Relaxed structures from a DFT study of Fe on Ga's site at the As core of the 30° Shockley partial in GaAs (F-43m)

They can include metastable forms and reference structures, such as a clean host or a free molecule. Learned potentials proposed many of the starting structures, and made any amorphous part.

The defect in the dipole's cell (As288FeGa287, charge -2, net moment 3 μB), relaxed in r2SCAN:
576
Lattice="21.4436 -19.6645 0.9696 20.3312 19.6645 -0.8532 0 0 16.0337" pbc="T T T"
As 12.496 9.404 -0.379
Ga 28.731 10.257 -0.265
As 17.187 6.127 -0.203
As 24.151 6.129 -0.155
Ga 19.506 6.939 -0.161
Ga 26.457 6.951 -0.201
As 19.49 9.394 -0.168
As 26.434 9.404 -0.196
Ga 14.828 10.21 -0.245
Ga 21.807 10.214 -0.154
As 14.859 12.673 -0.211
As 21.82 12.669 -0.112
Ga 17.19 13.484 -0.132
Ga 24.135 13.496 -0.128
Ga 15.188 0.4 0.022
As 17.257 15.941 -0.042
As 24.174 15.949 -0.046
Ga 19.59 16.775 -0.009
As 12.943 -0.42 0.076
Ga 26.86 -2.858 0.224
Ga 12.971 -2.865 0.294
As 31.644 -3.584 0.387
Ga 10.721 -6.174 0.548
Ga 31.625 -6.068 0.483
As 8.406 -6.973 0.633
As 10.71 -3.751 0.62
Ga 6.151 -2.871 0.764
Ga 34.002 -2.809 0.859
As 6.276 -0.412 0.917
Ga 4.01 0.424 1.001
As 41.222 -0.426 1.105
Ga 38.935 0.41 1.164
As 4.23 2.882 1.209
As 34.163 -0.366 1.283
Ga 6.589 3.687 1.266
As 6.64 6.149 1.356
Ga 34.488 3.749 1.509
As 34.526 6.19 1.541
Ga 8.99 6.925 1.524
As 11.314 2.605 1.581
Ga 11.329 10.249 1.599
As 32.188 2.997 1.676
Ga 13.609 3.568 1.748
As 13.649 6.061 1.688
Ga 29.907 7.003 1.679
As 29.894 9.44 1.709
Fe 11.261 0.085 1.75
Ga 27.674 3.682 1.847
As 20.674 6.121 1.85
As 27.62 6.138 1.793
Ga 15.976 6.904 1.783
Ga 22.986 6.938 1.849
As 15.986 9.374 1.771
As 22.963 9.391 1.846
Ga 18.312 10.197 1.832
Ga 25.273 10.213 1.817
As 30.042 -0.406 1.948
As 18.422 2.849 1.882
As 25.377 2.856 1.901
Ga 20.73 3.667 1.902
As 18.338 12.658 1.875
As 25.274 12.663 1.86
Ga 20.66 13.483 1.9
As 23.216 -0.421 2.029
Ga 18.584 0.4 2.032
Ga 25.515 0.403 1.996
As 20.714 15.94 1.988
Ga 23.034 16.779 1.979
As 16.307 -0.43 2.053
As 18.73 -16.791 2.212
Ga 21.045 -15.962 2.178
Ga 21.102 -6.14 2.246
As 21.044 -3.688 2.172
Ga 16.405 -2.879 2.194
Ga 23.353 -2.872 2.176
As 21.109 -13.505 2.251
Ga 16.5 -12.67 2.315
Ga 23.432 -12.688 2.257
As 16.504 -10.222 2.336
As 23.453 -10.229 2.282
Ga 18.813 -9.407 2.287
Ga 25.779 -9.416 2.322
As 18.792 -6.957 2.265
As 25.769 -6.957 2.294
Ga 14.165 -6.152 2.348
As 14.118 -3.71 2.293
As 28.052 -3.678 2.272
Ga 30.373 -2.82 2.312
Ga 28.095 -6.136 2.364
Ga 32.169 0.656 2.376
As 30.45 -10.258 2.463
Ga 11.882 -9.437 2.473
As 11.875 -7.005 2.514
As 32.795 -6.936 2.524
Ga 7.249 -6.171 2.656
As 7.261 -3.734 2.734
Ga 9.547 -2.863 2.654
Ga 35.136 -6.153 2.751
As 35.192 -3.694 2.842
Ga 37.549 -2.893 2.941
Ga 7.464 0.388 2.937
As 2.836 -0.42 2.982
Ga 0.555 0.416 3.034
As 37.79 -0.438 3.152
Ga 35.508 0.365 3.248
As 7.738 2.837 3.275
As 9.623 -0.539 3.394
As 35.614 2.855 3.464
Ga 10.146 3.52 3.507
As 10.153 6.032 3.547
Ga 33.38 6.991 3.568
As 12.489 9.387 3.628
Ga 31.081 3.849 3.692
As 31.049 6.263 3.686
Ga 12.473 6.902 3.661
Ga 28.733 10.221 3.736
As 14.885 2.805 3.781
As 28.838 2.863 3.839
As 17.17 6.103 3.801
Ga 19.491 6.923 3.844
Ga 26.458 6.946 3.804
As 19.481 9.381 3.838
As 26.428 9.393 3.809
Ga 14.818 10.205 3.762
As 14.846 12.673 3.799
As 12.671 -0.472 3.908
As 21.909 2.849 3.916
Ga 17.204 3.642 3.855
Ga 24.209 3.668 3.899
As 24.153 6.121 3.851
Ga 21.799 10.203 3.853
As 21.811 12.659 3.894
Ga 17.178 13.481 3.881
Ga 24.125 13.486 3.877
As 19.766 -0.423 4.037
As 26.626 -0.422 4.044
Ga 14.997 0.343 3.975
Ga 22.055 0.398 4.025
Ga 28.911 0.382 3.972
As 17.235 15.939 3.979
As 24.164 15.94 3.961
Ga 19.564 16.773 4.005
As 22.182 -16.785 4.177
Ga 17.578 -15.966 4.234
Ga 24.515 -15.957 4.186
As 17.58 -3.697 4.2
As 24.531 -3.693 4.205
Ga 19.876 -2.874 4.167
Ga 26.847 -2.866 4.24
As 17.64 -13.507 4.302
As 24.586 -13.499 4.264
Ga 19.952 -12.687 4.264
Ga 26.923 -12.689 4.321
As 19.968 -10.23 4.289
As 26.951 -10.224 4.341
Ga 22.285 -9.414 4.283
As 15.333 -6.97 4.338
As 22.268 -6.959 4.26
Ga 17.633 -6.144 4.273
Ga 24.587 -6.146 4.283
Ga 12.936 -2.878 4.293
As 13.051 -10.242 4.45
Ga 15.351 -9.413 4.354
Ga 29.288 -9.411 4.442
As 29.299 -6.935 4.395
As 31.66 -3.583 4.392
Ga 10.711 -6.222 4.543
Ga 31.63 -6.069 4.489
As 8.394 -7.007 4.633
As 10.686 -3.802 4.586
Ga 6.143 -2.885 4.764
Ga 34.042 -2.846 4.853
As 6.242 -0.421 4.915
Ga 32.254 0.65 4.86
Ga 3.98 0.423 5.007
As 41.156 -0.426 5.137
Ga 38.869 0.41 5.208
As 4.22 2.88 5.218
As 34.377 -0.432 5.279
Ga 6.58 3.68 5.268
As 6.636 6.141 5.365
Ga 34.509 3.752 5.49
Ga 8.99 6.902 5.518
As 11.355 2.741 5.623
As 32.225 2.975 5.641
As 34.534 6.192 5.554
Ga 11.326 10.243 5.604
As 13.662 6.081 5.697
Ga 29.9 7.004 5.719
As 29.891 9.436 5.731
Ga 13.687 3.602 5.755
Ga 27.665 3.683 5.826
As 27.613 6.137 5.802
Ga 15.988 6.913 5.789
As 15.989 9.378 5.776
Ga 18.315 10.196 5.839
Ga 25.266 10.196 5.824
As 30.239 -0.35 5.942
As 18.416 2.845 5.879
As 25.37 2.854 5.91
Ga 20.727 3.66 5.905
As 20.67 6.114 5.854
Ga 22.982 6.93 5.853
As 22.955 9.382 5.853
As 25.258 12.643 5.866
As 18.338 12.654 5.88
Ga 20.658 13.479 5.907
As 16.271 -0.435 5.99
Ga 11.577 0.29 6.01
Ga 18.561 0.394 6.001
Ga 25.48 0.401 6.035
As 20.708 15.935 5.991
Ga 23.022 16.775 5.98
As 23.193 -0.425 6.056
As 18.713 -16.79 6.226
Ga 21.03 -15.959 6.192
As 21.041 -3.691 6.188
Ga 16.408 -2.879 6.193
Ga 23.349 -2.875 6.189
As 21.102 -13.503 6.262
Ga 16.505 -12.669 6.323
Ga 23.425 -12.681 6.268
As 23.452 -10.223 6.292
Ga 18.814 -9.408 6.3
Ga 25.779 -9.408 6.333
As 18.791 -6.958 6.281
As 25.776 -6.948 6.303
Ga 14.169 -6.167 6.348
Ga 21.101 -6.142 6.259
As 14.126 -3.723 6.272
As 28.075 -3.659 6.277
Ga 30.401 -2.784 6.311
As 16.506 -10.221 6.351
Ga 28.105 -6.122 6.371
As 30.451 -10.275 6.467
Ga 11.889 -9.472 6.475
As 11.89 -7.05 6.494
As 32.79 -6.94 6.533
Ga 9.543 -3.042 6.635
Ga 7.232 -6.21 6.654
As 7.228 -3.775 6.738
Ga 35.13 -6.154 6.769
As 35.176 -3.693 6.878
Ga 37.528 -2.882 6.963
As 2.81 -0.423 6.98
Ga 0.542 0.418 7.03
Ga 7.322 0.404 6.962
As 9.506 -0.635 7.179
As 37.708 -0.421 7.21
Ga 35.413 0.443 7.34
As 7.747 2.832 7.282
As 35.597 2.902 7.488
Ga 10.152 3.562 7.565
As 10.152 6.056 7.565
Ga 33.376 6.986 7.586
As 12.491 9.393 7.635
Ga 31.082 3.73 7.679
As 31.068 6.181 7.688
Ga 12.483 6.912 7.672
Ga 28.725 10.23 7.745
As 14.931 2.832 7.801
As 28.809 2.886 7.838
As 17.185 6.12 7.81
Ga 26.453 6.939 7.814
As 19.485 9.388 7.848
As 26.427 9.389 7.817
Ga 14.825 10.204 7.769
As 14.854 12.668 7.805
Ga 28.997 0.441 7.908
As 21.904 2.849 7.924
Ga 17.239 3.664 7.865
Ga 24.208 3.669 7.908
As 24.146 6.121 7.86
Ga 19.504 6.932 7.852
Ga 21.802 10.205 7.862
As 21.809 12.659 7.904
Ga 17.186 13.481 7.887
Ga 24.121 13.48 7.884
As 12.926 -0.471 8.008
As 19.717 -0.421 8.042
As 26.698 -0.409 8.022
Ga 15.177 0.384 8.002
Ga 22.015 0.396 8.037
As 17.25 15.938 7.979
As 24.146 15.932 7.964
Ga 19.581 16.773 8.016
As 22.179 -16.784 8.183
Ga 24.511 -15.953 8.193
As 17.566 -3.692 8.212
As 24.54 -3.685 8.212
Ga 19.864 -2.871 8.177
Ga 26.859 -2.858 8.241
Ga 17.577 -15.961 8.253
As 17.638 -13.503 8.316
As 24.584 -13.497 8.272
Ga 19.951 -12.685 8.277
Ga 26.922 -12.693 8.331
As 19.97 -10.229 8.301
As 26.951 -10.228 8.349
Ga 22.287 -9.411 8.294
As 22.273 -6.956 8.27
Ga 17.623 -6.143 8.285
Ga 24.593 -6.14 8.291
Ga 12.988 -2.916 8.282
Ga 15.342 -9.414 8.367
Ga 29.288 -9.419 8.445
As 15.32 -6.966 8.355
As 29.296 -6.94 8.402
As 31.644 -3.586 8.403
As 13.037 -10.237 8.479
Ga 10.738 -6.299 8.519
Ga 31.625 -6.071 8.498
As 10.759 -3.895 8.533
As 8.396 -7.004 8.635
Ga 6.117 -2.901 8.765
Ga 34.001 -2.809 8.877
As 6.146 -0.43 8.924
Ga 3.908 0.435 9.014
As 41.204 -0.428 9.153
Ga 38.923 0.408 9.198
As 4.221 2.883 9.224
As 34.165 -0.367 9.302
Ga 6.593 3.673 9.283
As 6.638 6.137 9.376
Ga 34.488 3.748 9.534
Ga 8.988 6.916 9.538
As 11.421 2.8 9.644
As 34.527 6.189 9.574
Ga 11.329 10.246 9.613
As 9.572 -0.622 9.746
As 32.187 2.998 9.696
As 13.685 6.121 9.707
Ga 29.907 7.005 9.698
As 29.892 9.444 9.729
Ga 13.736 3.659 9.768
As 27.619 6.14 9.811
Ga 16.011 6.937 9.8
As 16.001 9.396 9.788
Ga 25.274 10.21 9.831
As 18.426 2.853 9.896
As 25.376 2.858 9.918
Ga 20.735 3.668 9.917
Ga 27.673 3.683 9.865
As 20.676 6.122 9.866
Ga 22.988 6.938 9.865
As 22.964 9.391 9.862
Ga 18.326 10.21 9.85
As 18.346 12.667 9.893
As 25.273 12.659 9.869
Ga 20.668 13.488 9.921
As 23.212 -0.419 10.044
As 30.044 -0.406 9.966
Ga 11.77 0.375 9.974
Ga 18.567 0.402 10.043
Ga 25.512 0.404 10.012
As 20.723 15.944 10.009
Ga 23.045 16.778 10.001
As 16.276 -0.421 10.066
As 18.724 -16.791 10.234
Ga 21.037 -15.96 10.202
As 21.043 -3.687 10.192
Ga 16.406 -2.871 10.213
Ga 23.352 -2.87 10.194
As 21.106 -13.505 10.272
Ga 16.499 -12.67 10.337
Ga 23.427 -12.685 10.281
As 23.451 -10.228 10.302
Ga 18.813 -9.407 10.308
Ga 25.777 -9.413 10.341
As 18.792 -6.956 10.287
As 25.769 -6.956 10.312
Ga 21.102 -6.139 10.265
As 14.118 -3.705 10.307
As 28.052 -3.679 10.288
Ga 30.373 -2.821 10.329
As 16.504 -10.221 10.361
Ga 14.158 -6.153 10.367
Ga 28.095 -6.136 10.379
Ga 32.17 0.656 10.394
As 30.45 -10.266 10.477
Ga 11.878 -9.427 10.507
As 11.863 -6.987 10.549
As 32.794 -6.938 10.539
Ga 9.576 -2.986 10.466
Ga 7.247 -6.187 10.658
As 7.266 -3.747 10.719
Ga 35.136 -6.154 10.768
Ga 7.518 0.4 10.804
As 35.191 -3.695 10.86
Ga 37.549 -2.894 10.962
As 2.853 -0.423 11.034
Ga 0.566 0.415 11.076
As 37.785 -0.441 11.183
Ga 35.505 0.363 11.274
As 7.804 2.827 11.277
As 35.615 2.851 11.486
Ga 10.189 3.581 11.592
As 10.165 6.072 11.574
Ga 33.375 7.008 11.596
As 12.496 9.404 11.646
Ga 31.081 3.854 11.711
As 31.048 6.269 11.707
Ga 12.493 6.926 11.689
As 14.928 2.855 11.821
As 17.19 6.126 11.822
Ga 26.463 6.959 11.822
As 26.437 9.411 11.826
Ga 14.828 10.217 11.781
Ga 28.741 10.248 11.755
As 14.851 12.682 11.817
As 21.91 2.855 11.935
As 28.838 2.866 11.857
Ga 17.246 3.669 11.882
Ga 24.212 3.674 11.917
As 24.158 6.13 11.868
Ga 19.509 6.939 11.863
As 19.495 9.396 11.856
Ga 21.813 10.216 11.871
As 21.831 12.673 11.912
Ga 17.185 13.487 11.9
Ga 24.148 13.5 11.895
As 19.758 -0.417 12.049
Ga 15.072 0.406 12.041
Ga 22.051 0.403 12.038
Ga 28.91 0.384 11.988
As 17.244 15.943 11.998
As 24.209 15.956 11.972
Ga 19.577 16.774 12.027
As 12.77 -0.426 12.09
As 26.626 -0.42 12.059
As 22.188 -16.785 12.195
Ga 24.522 -15.96 12.208
As 17.573 -3.689 12.221
As 24.531 -3.691 12.222
Ga 19.872 -2.869 12.185
Ga 17.577 -15.967 12.256
As 17.641 -13.508 12.322
As 24.588 -13.501 12.284
Ga 19.952 -12.687 12.285
Ga 26.924 -12.691 12.341
As 19.969 -10.231 12.308
Ga 22.285 -9.412 12.302
As 22.269 -6.958 12.278
Ga 17.628 -6.139 12.291
Ga 24.588 -6.144 12.3
Ga 12.942 -2.872 12.298
Ga 26.848 -2.865 12.256
As 26.953 -10.225 12.356
Ga 15.347 -9.404 12.375
As 15.324 -6.958 12.362
As 29.299 -6.934 12.409
As 31.659 -3.584 12.408
As 13.042 -10.218 12.487
Ga 29.288 -9.409 12.455
Ga 10.68 -6.093 12.544
Ga 31.631 -6.069 12.505
As 10.638 -3.619 12.577
As 8.397 -6.971 12.65
Ga 6.205 -2.879 12.78
Ga 34.04 -2.848 12.87
As 6.479 -0.425 12.906
Ga 32.25 0.651 12.878
Ga 4.145 0.408 12.995
As 41.17 -0.426 13.171
Ga 38.879 0.41 13.234
As 4.26 2.873 13.224
As 34.37 -0.434 13.299
Ga 6.614 3.668 13.287
As 6.652 6.137 13.372
Ga 34.508 3.753 13.507
Ga 8.993 6.932 13.544
As 34.535 6.193 13.569
Ga 11.33 10.252 13.624
As 11.39 2.809 13.68
As 32.224 2.976 13.658
As 13.68 6.118 13.724
Ga 29.903 7.023 13.737
Ga 13.715 3.65 13.79
Ga 27.667 3.691 13.843
As 27.617 6.148 13.82
Ga 16.005 6.936 13.81
As 16.002 9.397 13.795
As 29.89 9.46 13.751
Ga 25.282 10.224 13.844
As 18.427 2.856 13.911
As 25.372 2.86 13.927
Ga 20.736 3.671 13.929
As 20.68 6.126 13.876
Ga 22.992 6.944 13.872
As 22.97 9.399 13.872
Ga 18.327 10.21 13.857
As 18.352 12.666 13.897
As 25.288 12.677 13.888
Ga 20.675 13.491 13.924
As 16.292 -0.42 14.039
As 30.237 -0.351 13.959
Ga 18.579 0.404 14.028
Ga 25.481 0.405 14.049
As 20.738 15.946 14.006
Ga 23.063 16.785 13.996
As 23.194 -0.421 14.069
Ga 11.64 0.379 14.129
As 18.719 -16.79 14.244
Ga 21.038 -15.962 14.211
As 21.041 -3.688 14.203
Ga 16.396 -2.869 14.212
Ga 23.349 -2.872 14.205
As 21.106 -13.505 14.28
Ga 16.505 -12.666 14.339
Ga 23.429 -12.683 14.288
As 23.455 -10.225 14.309
Ga 18.815 -9.406 14.316
Ga 25.781 -9.408 14.349
As 18.791 -6.956 14.295
As 25.777 -6.948 14.318
Ga 21.1 -6.14 14.274
As 14.105 -3.695 14.302
As 28.075 -3.659 14.293
Ga 30.4 -2.784 14.327
As 16.507 -10.219 14.366
Ga 14.156 -6.14 14.367
Ga 28.106 -6.122 14.386
As 30.451 -10.254 14.482
Ga 11.868 -9.39 14.493
As 11.847 -6.941 14.518
As 32.792 -6.933 14.551
Ga 7.264 -6.153 14.684
Ga 9.58 -2.816 14.726
Ga 35.133 -6.151 14.788
As 7.294 -3.711 14.772
As 35.178 -3.691 14.894
Ga 37.531 -2.881 14.979
As 2.917 -0.415 14.974
Ga 0.618 0.414 15.033
Ga 7.56 0.416 15.029
As 37.705 -0.421 15.225
As 7.775 2.871 15.306
As 9.763 -0.477 15.426
Ga 35.411 0.443 15.355
As 35.599 2.901 15.501
Ga 10.165 3.609 15.636
As 10.154 6.092 15.578
Ga 33.371 6.999 15.589
Ga 31.082 3.733 15.694
As 31.068 6.185 15.701
Ga 12.481 6.926 15.701
As 14.923 2.844 15.836
Ga 28.996 0.443 15.924
As 21.909 2.852 15.946
As 28.81 2.888 15.854
Ga 17.231 3.672 15.893
Ga 24.212 3.675 15.927
As 26.697 -0.409 16.038
As 19.732 -0.419 16.062
Ga 22.026 0.399 16.055
As 22.2 -16.786 16.195
Ga 24.534 -15.965 16.205
As 17.563 -3.691 16.223
As 24.541 -3.684 16.228
Ga 19.863 -2.869 16.192
Ga 17.58 -15.961 16.267
As 17.64 -13.503 16.33
As 24.595 -13.505 16.283
Ga 19.953 -12.685 16.292
Ga 26.931 -12.696 16.341
As 19.972 -10.229 16.315
Ga 22.288 -9.411 16.309
As 22.274 -6.955 16.284
Ga 17.621 -6.141 16.296
Ga 24.594 -6.14 16.306
As 26.954 -10.229 16.362
Ga 15.341 -9.408 16.378
As 15.317 -6.961 16.363
As 29.296 -6.935 16.42
As 13.032 -10.219 16.472
Ga 29.288 -9.412 16.465
